Relaxed structures: P6/mmm AlB2(0001) on 4H SiC(10-10)

8 cells of AlB2(0001) on 2 of SiC(10-10), with [11-20] along [1-210]; the film is strained by +2.9% and −2.8% in the plane and +0.3% along its normal. The learned potential PET-MAD placed the film on the substrate, for up to three pairs of terminations. DFT then relaxed up to 6 Å on each side of the interface, with the rest of the substrate held and the rest of the film rigid, and the same atoms of each slab alone.

The interface (32 Al, 64 B, 56 C and 56 Si atoms), relaxed in r2SCAN+rVV10:
208
Lattice="6.1479 0 0 0 10.0628 0 0 0 44.8" pbc="T T F"
C 1.536 0.694 7.116
C 4.61 0.694 7.116
Si 1.536 2.399 7.178
Si 4.61 2.399 7.178
C 3.072 3.258 7.735
C 6.146 3.258 7.735
Si 3.072 9.985 7.726
Si 6.146 9.985 7.726
Si 3.072 5.066 8.031
Si 6.146 5.066 8.031
C 3.071 8.194 7.962
C 6.146 8.194 7.962
Si 1.535 7.62 8.697
Si 4.609 7.62 8.697
C 1.536 5.689 8.769
C 4.61 5.689 8.769
C 3.073 0.627 9.643
C 6.147 0.627 9.643
Si 0 2.467 9.678
Si 3.074 2.467 9.678
Si 1.536 0.002 10.514
Si 4.61 0.002 10.514
C 1.536 3.169 10.502
C 4.61 3.169 10.502
Si 1.537 5.047 10.574
Si 4.611 5.047 10.574
C 1.536 8.179 10.55
C 4.61 8.179 10.55
C 3.073 5.664 11.418
C 6.147 5.664 11.418
Si 0 7.579 11.412
Si 3.074 7.579 11.412
C 1.537 0.625 12.308
C 4.611 0.625 12.308
Si 1.537 2.516 12.308
Si 4.611 2.516 12.308
Si 0 0.001 13.195
Si 3.074 0.001 13.195
C 0 3.147 13.195
C 3.074 3.147 13.195
Si 0 5.033 13.195
Si 3.074 5.033 13.195
C 0 8.178 13.195
C 3.074 8.178 13.195
C 1.537 5.656 14.082
C 4.611 5.656 14.082
Si 1.537 7.548 14.082
Si 4.611 7.548 14.082
C 0 0.625 14.97
C 3.074 0.625 14.97
Si 0 2.516 14.97
Si 3.074 2.516 14.97
Si 1.537 0.001 15.857
Si 4.611 0.001 15.857
C 1.537 3.147 15.857
C 4.611 3.147 15.857
Si 1.537 5.033 15.857
Si 4.611 5.033 15.857
C 1.537 8.178 15.857
C 4.611 8.178 15.857
C 0 5.656 16.744
C 3.074 5.656 16.744
Si 0 7.548 16.744
Si 3.074 7.548 16.744
C 1.537 0.625 17.632
C 4.611 0.625 17.632
Si 1.537 2.516 17.632
Si 4.611 2.516 17.632
Si 0 0.001 18.519
Si 3.074 0.001 18.519
C 0 3.147 18.519
C 3.074 3.147 18.519
Si 0 5.033 18.519
Si 3.074 5.033 18.519
C 0 8.178 18.519
C 3.074 8.178 18.519
C 1.537 5.656 19.407
C 4.611 5.656 19.407
Si 1.537 7.548 19.407
Si 4.611 7.548 19.407
C 0 0.621 20.307
C 3.074 0.62 20.307
Si 0 2.517 20.285
Si 3.074 2.517 20.285
C 1.537 3.138 21.152
C 4.611 3.138 21.152
Si 1.537 5.027 21.188
Si 4.611 5.026 21.188
C 1.537 8.174 21.188
C 4.611 8.173 21.188
Si 1.537 10.051 21.189
Si 4.611 10.051 21.189
C 0 5.654 22.084
C 3.074 5.653 22.084
Si 0 7.537 22.07
Si 3.074 7.537 22.07
Si 1.537 2.517 22.928
Si 4.611 2.517 22.928
C 1.537 0.614 22.991
C 4.611 0.614 22.991
C 0 3.128 23.75
C 3.074 3.129 23.751
Si 0 4.995 23.868
Si 3.074 4.996 23.868
C 0 8.162 23.865
C 3.074 8.162 23.865
Si 0 10.037 23.86
Si 3.074 10.038 23.86
C 1.537 5.606 24.776
C 4.611 5.606 24.775
Si 1.537 7.489 24.781
Si 4.611 7.489 24.781
Al 0 2.464 25.606
Al 3.074 2.464 25.606
Al 1.537 4.556 26.498
Al 4.611 4.556 26.498
Al 1.538 0.523 26.696
Al 4.612 0.523 26.696
Al 0 8.037 26.882
Al 3.074 8.037 26.882
B 0.001 1.362 28.346
B 3.075 1.362 28.346
B 0.001 4.683 28.345
B 3.075 4.683 28.345
B 1.538 2.168 28.449
B 4.612 2.168 28.449
B 0.001 6.372 28.369
B 3.075 6.372 28.369
B 1.538 7.211 28.435
B 4.612 7.211 28.435
B 0.001 9.726 28.369
B 3.075 9.726 28.369
B 1.538 3.839 28.522
B 4.612 3.839 28.522
B 1.538 8.889 28.472
B 4.612 8.889 28.472
Al 0.001 3.016 29.946
Al 3.075 3.016 29.946
Al 1.538 5.54 29.94
Al 4.612 5.54 29.94
Al 1.538 0.513 29.998
Al 4.612 0.513 29.998
Al 0.001 8.041 30.014
Al 3.075 8.041 30.014
B 0.002 1.355 31.639
B 3.076 1.355 31.639
B 1.537 2.181 31.638
B 4.611 2.181 31.638
B 1.539 3.871 31.639
B 4.613 3.871 31.639
B 0 4.697 31.638
B 3.074 4.697 31.638
B 0.002 6.387 31.639
B 3.076 6.387 31.639
B 1.537 7.213 31.638
B 4.611 7.213 31.638
B 1.539 8.902 31.639
B 4.613 8.902 31.639
B 0 9.728 31.638
B 3.074 9.728 31.638
Al 1.539 0.511 33.276
Al 4.613 0.511 33.276
Al 0.002 3.027 33.276
Al 3.076 3.027 33.276
Al 1.539 5.543 33.276
Al 4.613 5.543 33.276
Al 0.002 8.059 33.276
Al 3.076 8.059 33.276
B 0.012 1.355 34.877
B 3.086 1.355 34.877
B 1.549 2.18 34.876
B 4.623 2.18 34.876
B 1.549 3.871 34.877
B 4.623 3.871 34.877
B 0.012 4.696 34.876
B 3.086 4.696 34.876
B 0.012 6.387 34.877
B 3.086 6.387 34.877
B 1.549 7.212 34.876
B 4.623 7.212 34.876
B 1.549 8.903 34.877
B 4.623 8.903 34.877
B 0.012 9.727 34.876
B 3.086 9.727 34.876
Al 1.561 0.516 36.62
Al 4.635 0.516 36.62
Al 0.024 3.032 36.62
Al 3.098 3.032 36.62
Al 1.561 5.548 36.62
Al 4.635 5.548 36.62
Al 0.024 8.063 36.62
Al 3.098 8.063 36.62
B 0.031 1.359 38.126
B 3.105 1.359 38.126
B 1.568 2.195 38.127
B 4.642 2.195 38.127
B 1.568 3.875 38.126
B 4.642 3.875 38.126
B 0.031 4.711 38.127
B 3.105 4.711 38.127
B 0.031 6.391 38.126
B 3.105 6.391 38.126
B 1.568 7.226 38.127
B 4.642 7.226 38.127
B 1.568 8.907 38.126
B 4.642 8.907 38.126
B 0.031 9.742 38.127
B 3.105 9.742 38.127

The strained slab of P6/mmm AlB2(0001) alone (32 Al and 64 B atoms), relaxed in r2SCAN+rVV10:
96
Lattice="6.1479 0 0 0 10.0628 0 0 0 25.6" pbc="T T F"
Al 1.531 0.501 7.044
Al 4.604 0.501 7.044
Al 3.067 3.017 7.044
Al 6.141 3.017 7.044
Al 1.53 5.533 7.044
Al 4.603 5.533 7.044
Al 3.067 8.049 7.044
Al 6.141 8.049 7.044
B 3.066 1.341 8.811
B 6.14 1.341 8.811
B 1.53 2.17 8.811
B 4.604 2.17 8.811
B 1.529 3.857 8.811
B 4.603 3.857 8.811
B 3.067 4.685 8.811
B 6.141 4.685 8.811
B 3.066 6.372 8.811
B 6.14 6.372 8.811
B 1.53 7.201 8.811
B 4.604 7.201 8.811
B 1.529 8.888 8.811
B 4.603 8.888 8.811
B 3.067 9.717 8.811
B 6.141 9.717 8.811
Al 1.527 0.498 10.407
Al 4.601 0.498 10.407
Al 3.064 3.013 10.407
Al 6.138 3.013 10.407
Al 1.527 5.529 10.407
Al 4.601 5.529 10.407
Al 3.064 8.045 10.407
Al 6.138 8.045 10.407
B 3.064 1.341 12.059
B 6.138 1.341 12.059
B 1.526 2.167 12.057
B 4.599 2.167 12.057
B 1.527 3.857 12.059
B 4.601 3.857 12.059
B 3.063 4.683 12.057
B 6.136 4.683 12.057
B 3.064 6.372 12.059
B 6.138 6.372 12.059
B 1.526 7.198 12.057
B 4.599 7.198 12.057
B 1.527 8.888 12.059
B 4.601 8.888 12.059
B 3.063 9.714 12.057
B 6.136 9.714 12.057
Al 1.528 0.497 13.696
Al 4.602 0.497 13.696
Al 3.065 3.013 13.696
Al 6.139 3.013 13.696
Al 1.528 5.529 13.696
Al 4.602 5.529 13.696
Al 3.065 8.044 13.696
Al 6.139 8.044 13.696
B 0.001 1.341 15.297
B 3.075 1.341 15.297
B 1.538 2.166 15.296
B 4.612 2.166 15.296
B 1.538 3.857 15.297
B 4.612 3.857 15.297
B 0.001 4.682 15.296
B 3.075 4.682 15.296
B 0.001 6.373 15.297
B 3.075 6.373 15.297
B 1.538 7.197 15.296
B 4.612 7.197 15.296
B 1.538 8.888 15.297
B 4.612 8.888 15.297
B 0.001 9.713 15.296
B 3.075 9.713 15.296
Al 1.55 0.502 17.04
Al 4.624 0.502 17.04
Al 0.013 3.018 17.04
Al 3.087 3.018 17.04
Al 1.55 5.533 17.04
Al 4.624 5.533 17.04
Al 0.013 8.049 17.04
Al 3.087 8.049 17.04
B 0.02 1.345 18.546
B 3.094 1.345 18.546
B 1.556 2.181 18.546
B 4.63 2.181 18.546
B 1.557 3.861 18.546
B 4.631 3.861 18.546
B 0.019 4.697 18.546
B 3.093 4.697 18.546
B 0.02 6.377 18.546
B 3.094 6.377 18.546
B 1.556 7.212 18.546
B 4.63 7.212 18.546
B 1.557 8.892 18.546
B 4.631 8.892 18.546
B 0.019 9.728 18.546
B 3.093 9.728 18.546

The interface (32 Al, 64 B, 56 C and 56 Si atoms), relaxed in r2SCAN+rVV10:
208
Lattice="6.1479 0 0 0 10.0628 0 0 0 44.8" pbc="T T F"
C 1.536 0.694 7.075
C 4.61 0.694 7.075
Si 1.536 2.399 7.137
Si 4.61 2.399 7.137
C 3.072 3.258 7.694
C 6.146 3.258 7.694
Si 3.072 9.985 7.685
Si 6.146 9.985 7.685
C 3.071 8.194 7.922
C 6.146 8.194 7.922
Si 3.072 5.066 7.991
Si 6.146 5.066 7.991
C 1.536 5.689 8.728
C 4.61 5.689 8.728
Si 1.535 7.62 8.656
Si 4.609 7.62 8.656
C 3.073 0.627 9.602
C 6.147 0.627 9.602
Si 0 2.467 9.637
Si 3.074 2.467 9.637
Si 1.536 0.002 10.473
Si 4.61 0.002 10.473
C 1.536 3.169 10.461
C 4.61 3.169 10.461
Si 1.537 5.047 10.533
Si 4.611 5.047 10.533
C 1.536 8.179 10.51
C 4.61 8.179 10.51
C 3.073 5.664 11.378
C 6.147 5.664 11.378
Si 0 7.579 11.371
Si 3.074 7.579 11.371
C 1.537 0.625 12.267
C 4.611 0.625 12.267
Si 1.537 2.516 12.267
Si 4.611 2.516 12.267
Si 0 0.001 13.154
Si 3.074 0.001 13.154
C 0 3.147 13.154
C 3.074 3.147 13.154
Si 0 5.033 13.154
Si 3.074 5.033 13.154
C 0 8.178 13.154
C 3.074 8.178 13.154
C 1.537 5.656 14.042
C 4.611 5.656 14.042
Si 1.537 7.548 14.042
Si 4.611 7.548 14.042
C 0 0.625 14.929
C 3.074 0.625 14.929
Si 0 2.516 14.929
Si 3.074 2.516 14.929
Si 1.537 0.001 15.816
Si 4.611 0.001 15.816
C 1.537 3.147 15.816
C 4.611 3.147 15.816
Si 1.537 5.033 15.816
Si 4.611 5.033 15.816
C 1.537 8.178 15.816
C 4.611 8.178 15.816
C 0 5.656 16.704
C 3.074 5.656 16.704
Si 0 7.548 16.704
Si 3.074 7.548 16.704
C 1.537 0.625 17.591
C 4.611 0.625 17.591
Si 1.537 2.516 17.591
Si 4.611 2.516 17.591
Si 0 0.001 18.479
Si 3.074 0.001 18.479
C 0 3.147 18.479
C 3.074 3.147 18.479
Si 0 5.033 18.479
Si 3.074 5.033 18.479
C 0 8.178 18.479
C 3.074 8.178 18.479
C 1.537 5.656 19.366
C 4.611 5.656 19.366
Si 1.537 7.548 19.366
Si 4.611 7.548 19.366
C 0 0.633 20.264
C 3.074 0.633 20.264
Si 0 2.525 20.269
Si 3.074 2.525 20.269
Si 1.537 5.035 21.138
Si 4.611 5.035 21.138
C 1.537 8.192 21.124
C 4.611 8.192 21.124
Si 1.537 0.015 21.155
Si 4.611 0.015 21.155
C 1.537 3.152 21.163
C 4.611 3.152 21.164
C 0 5.668 22.013
C 3.074 5.668 22.013
Si 0 7.561 21.993
Si 3.074 7.562 21.994
C 1.537 0.647 22.948
C 4.611 0.647 22.948
Si 1.537 2.532 22.964
Si 4.611 2.532 22.965
C 0 8.215 23.745
C 3.074 8.216 23.745
Si 0 0.029 23.838
Si 3.074 0.029 23.838
Si 0 5.016 23.782
Si 3.074 5.016 23.782
C 0 3.143 23.871
C 3.074 3.144 23.871
C 1.537 5.675 24.645
C 4.611 5.675 24.645
Si 1.537 7.561 24.605
Si 4.611 7.561 24.605
B 0.001 2.621 25.438
B 3.075 2.621 25.438
B 0 0.837 25.808
B 3.074 0.837 25.808
B 1.537 0.01 26.109
B 4.611 0.01 26.109
B 1.537 3.375 26.238
B 4.611 3.375 26.238
B 1.538 5.126 26.216
B 4.612 5.126 26.216
B 1.537 8.424 26.456
B 4.611 8.424 26.456
B 0 7.589 26.581
B 3.074 7.589 26.581
B 0 5.965 26.67
B 3.074 5.965 26.67
Al 1.538 1.711 27.438
Al 4.612 1.711 27.438
Al 0 4.013 27.577
Al 3.074 4.013 27.577
Al 0 9.468 27.758
Al 3.074 9.468 27.758
Al 1.537 6.834 28.014
Al 4.611 6.834 28.014
B 1.537 0.354 29.412
B 4.611 0.354 29.412
B 0 1.196 29.394
B 3.074 1.196 29.394
B 0 2.893 29.54
B 3.074 2.893 29.54
B 1.537 8.733 29.545
B 4.611 8.733 29.545
B 1.537 3.72 29.571
B 4.611 3.72 29.571
B 1.537 5.385 29.644
B 4.611 5.385 29.644
B 0 6.217 29.622
B 3.074 6.217 29.622
B 0 7.911 29.584
B 3.074 7.911 29.584
Al 1.536 2.058 31.128
Al 4.61 2.058 31.128
Al 3.073 4.574 31.128
Al 6.147 4.574 31.128
Al 1.536 7.09 31.128
Al 4.61 7.09 31.128
Al 3.073 9.605 31.128
Al 6.147 9.605 31.128
B 1.536 0.386 32.766
B 4.609 0.386 32.766
B 3.071 1.212 32.765
B 6.144 1.212 32.765
B 3.072 2.902 32.766
B 6.146 2.902 32.766
B 1.534 3.728 32.765
B 4.607 3.728 32.765
B 1.536 5.418 32.766
B 4.609 5.418 32.766
B 3.071 6.244 32.765
B 6.144 6.244 32.765
B 3.072 7.933 32.766
B 6.146 7.933 32.766
B 1.534 8.759 32.765
B 4.607 8.759 32.765
Al 1.534 2.061 34.392
Al 4.608 2.061 34.392
Al 3.071 4.576 34.392
Al 6.145 4.576 34.392
Al 1.534 7.092 34.392
Al 4.608 7.092 34.392
Al 3.071 9.608 34.392
Al 6.145 9.608 34.392
B 1.543 0.387 35.988
B 4.617 0.387 35.988
B 0.005 1.215 35.987
B 3.079 1.215 35.987
B 0.006 2.903 35.988
B 3.08 2.903 35.988
B 1.542 3.731 35.987
B 4.616 3.731 35.987
B 1.543 5.419 35.988
B 4.617 5.419 35.988
B 0.005 6.246 35.987
B 3.079 6.246 35.987
B 0.006 7.934 35.988
B 3.08 7.934 35.988
B 1.542 8.762 35.987
B 4.616 8.762 35.987
Al 1.542 2.065 37.766
Al 4.616 2.065 37.766
Al 0.005 4.58 37.766
Al 3.079 4.58 37.766
Al 1.542 7.096 37.766
Al 4.616 7.096 37.766
Al 0.005 9.612 37.766
Al 3.079 9.612 37.766

The strained slab of P6/mmm AlB2(0001) alone (32 Al and 64 B atoms), relaxed in r2SCAN+rVV10:
96
Lattice="6.1479 0 0 0 10.0628 0 0 0 25.6" pbc="T T F"
B 1.554 0.569 7.085
B 4.628 0.569 7.085
B 0.017 1.37 7.085
B 3.091 1.37 7.085
B 0.017 3.085 7.085
B 3.091 3.085 7.085
B 1.554 3.886 7.085
B 4.628 3.886 7.085
B 1.554 5.6 7.085
B 4.628 5.6 7.085
B 0.017 6.402 7.085
B 3.091 6.402 7.085
B 0.017 8.116 7.085
B 3.091 8.116 7.085
B 1.554 8.917 7.085
B 4.628 8.917 7.085
Al 1.552 2.227 8.535
Al 4.626 2.227 8.535
Al 0.015 4.743 8.535
Al 3.089 4.743 8.535
Al 1.552 7.258 8.535
Al 4.626 7.258 8.535
Al 0.015 9.774 8.535
Al 3.089 9.774 8.535
B 1.529 0.55 10.318
B 4.603 0.55 10.318
B 3.066 1.378 10.318
B 6.14 1.378 10.318
B 3.066 3.066 10.318
B 6.14 3.066 10.318
B 1.529 3.894 10.318
B 4.603 3.894 10.318
B 1.529 5.581 10.318
B 4.603 5.581 10.318
B 3.066 6.409 10.318
B 6.14 6.409 10.318
B 3.066 8.097 10.318
B 6.14 8.097 10.318
B 1.529 8.925 10.318
B 4.603 8.925 10.318
Al 1.527 2.221 11.906
Al 4.601 2.221 11.906
Al 3.064 4.737 11.906
Al 6.138 4.737 11.906
Al 1.527 7.252 11.906
Al 4.601 7.252 11.906
Al 3.064 9.768 11.906
Al 6.138 9.768 11.906
B 1.527 0.549 13.545
B 4.601 0.549 13.545
B 3.062 1.375 13.543
B 6.136 1.375 13.543
B 3.063 3.065 13.545
B 6.138 3.065 13.545
B 1.525 3.891 13.543
B 4.599 3.891 13.543
B 1.527 5.58 13.545
B 4.601 5.58 13.545
B 3.062 6.406 13.543
B 6.136 6.406 13.543
B 3.063 8.096 13.545
B 6.138 8.096 13.545
B 1.525 8.922 13.543
B 4.599 8.922 13.543
Al 1.525 2.223 15.17
Al 4.599 2.223 15.17
Al 3.062 4.739 15.17
Al 6.136 4.739 15.17
Al 1.525 7.255 15.17
Al 4.599 7.255 15.17
Al 3.062 9.77 15.17
Al 6.136 9.77 15.17
B 1.534 0.55 16.767
B 4.608 0.55 16.767
B 3.07 1.378 16.766
B 6.144 1.378 16.766
B 3.071 3.066 16.767
B 6.145 3.066 16.767
B 1.533 3.893 16.766
B 4.607 3.893 16.766
B 1.534 5.582 16.767
B 4.608 5.582 16.767
B 3.07 6.409 16.766
B 6.144 6.409 16.766
B 3.071 8.097 16.767
B 6.145 8.097 16.767
B 1.533 8.925 16.766
B 4.607 8.925 16.766
Al 1.533 2.228 18.545
Al 4.607 2.228 18.545
Al 3.07 4.743 18.545
Al 6.144 4.743 18.545
Al 1.533 7.259 18.545
Al 4.607 7.259 18.545
Al 3.07 9.775 18.545
Al 6.144 9.775 18.545
